Relaxed surfaces of Cu5Ni2Sn6Bi2 (P-3m1)

Miller indices refer to the conventional cell with roughly a = 4.1 Å, c = 20.4 Å. A slab's termination, or an adsorbate's site, needn't be the most stable one. Unless it was free, the lattice is the bulk crystal's, which may come from another functional.

A (0001) slab (2 Bi, 5 Cu, 2 Ni and 6 Sn atoms), relaxed in r2SCAN:
15
Lattice="4.0538 0 0 -2.0269 3.5107 0 0 0 32.4582" pbc="T T F"
Bi 0 2.34 7.231
Cu 0 0 8.643
Sn 2.027 1.17 9.877
Ni 0 0 11.17
Sn 0 2.34 12.316
Cu 0 0 13.673
Sn 2.027 1.17 14.959
Cu 0 0 16.229
Sn 0 2.34 17.499
Cu 0 0 18.786
Sn 2.027 1.17 20.143
Ni 0 0 21.289
Sn 0 2.34 22.581
Cu 0 0 23.816
Bi 2.027 1.17 25.227

A (0001) slab with S added as an adsorbate (6 Bi, 15 Cu, 6 Ni, 1 S and 18 Sn atoms), relaxed in r2SCAN with the first 24 atoms held:
46
Lattice="0 7.0213 0 -6.0806 3.5107 0 0 0 32.4582" pbc="T T F"
Bi -4.054 2.34 5.981
Bi 0 2.34 5.981
Bi -2.027 5.851 5.981
Cu 0 0 7.393
Cu -2.027 3.511 7.393
Cu -4.054 7.021 7.393
Sn -2.027 1.17 8.627
Sn -4.054 4.681 8.627
Sn 0 4.681 8.627
Ni 0 0 9.92
Ni -2.027 3.511 9.92
Ni -4.054 7.021 9.92
Sn -4.054 2.34 11.066
Sn 0 2.34 11.066
Sn -2.027 5.851 11.066
Cu 0 0 12.423
Cu -2.027 3.511 12.423
Cu -4.054 7.021 12.423
Sn -2.027 1.17 13.709
Sn -4.054 4.681 13.709
Sn 0 4.681 13.709
Cu 0 0 14.979
Cu -2.027 3.511 14.979
Cu -4.054 7.021 14.979
Sn -4.055 2.341 16.25
Sn 0 2.339 16.25
Sn -2.026 5.852 16.25
Cu -2.027 3.511 17.536
Cu -4.054 7.021 17.536
Cu 0 0 17.571
Sn -2.024 1.168 18.892
Sn -4.057 4.679 18.892
Sn 0 4.685 18.892
Ni -2.027 3.511 20.018
Ni -4.054 7.021 20.018
Ni 0 0 20.126
Sn -4.024 2.323 21.233
Sn 0 2.375 21.233
Sn -2.057 5.834 21.233
Cu -2.027 3.511 22.532
Cu -4.054 7.021 22.532
Cu 0 0 22.574
Bi -2.363 1.364 24.178
Bi 0 4.293 24.178
Bi -3.718 4.875 24.178
S 0 0 24.788

A (0001) slab (6 Bi, 15 Cu, 6 Ni and 18 Sn atoms), relaxed in r2SCAN with the first 24 atoms held:
45
Lattice="0 7.0213 0 -6.0806 3.5107 0 0 0 32.4582" pbc="T T F"
Bi -4.054 2.34 5.981
Bi 0 2.34 5.981
Bi -2.027 5.851 5.981
Cu 0 0 7.393
Cu -2.027 3.511 7.393
Cu -4.054 7.021 7.393
Sn -2.027 1.17 8.627
Sn -4.054 4.681 8.627
Sn 0 4.681 8.627
Ni 0 0 9.92
Ni -2.027 3.511 9.92
Ni -4.054 7.021 9.92
Sn -4.054 2.34 11.066
Sn 0 2.34 11.066
Sn -2.027 5.851 11.066
Cu 0 0 12.423
Cu -2.027 3.511 12.423
Cu -4.054 7.021 12.423
Sn -2.027 1.17 13.709
Sn -4.054 4.681 13.709
Sn 0 4.681 13.709
Cu 0 0 14.979
Cu -2.027 3.511 14.979
Cu -4.054 7.021 14.979
Sn -4.054 2.34 16.255
Sn 0 2.34 16.252
Sn -2.027 5.851 16.255
Cu 0 0 17.546
Cu -2.026 3.51 17.545
Cu -4.054 7.021 17.546
Sn -2.027 1.17 18.889
Sn -4.053 4.68 18.889
Sn 0.001 4.681 18.889
Ni 0.001 -0.001 20.036
Ni -2.027 3.511 20.036
Ni -4.053 7.021 20.036
Sn -4.053 2.34 21.315
Sn -6.08 5.851 21.314
Sn -2.026 5.851 21.315
Cu -6.08 3.51 22.566
Cu -2.026 3.51 22.564
Cu -4.053 7.021 22.566
Bi -4.05 4.679 23.983
Bi -6.08 8.192 23.983
Bi -2.027 8.19 23.983
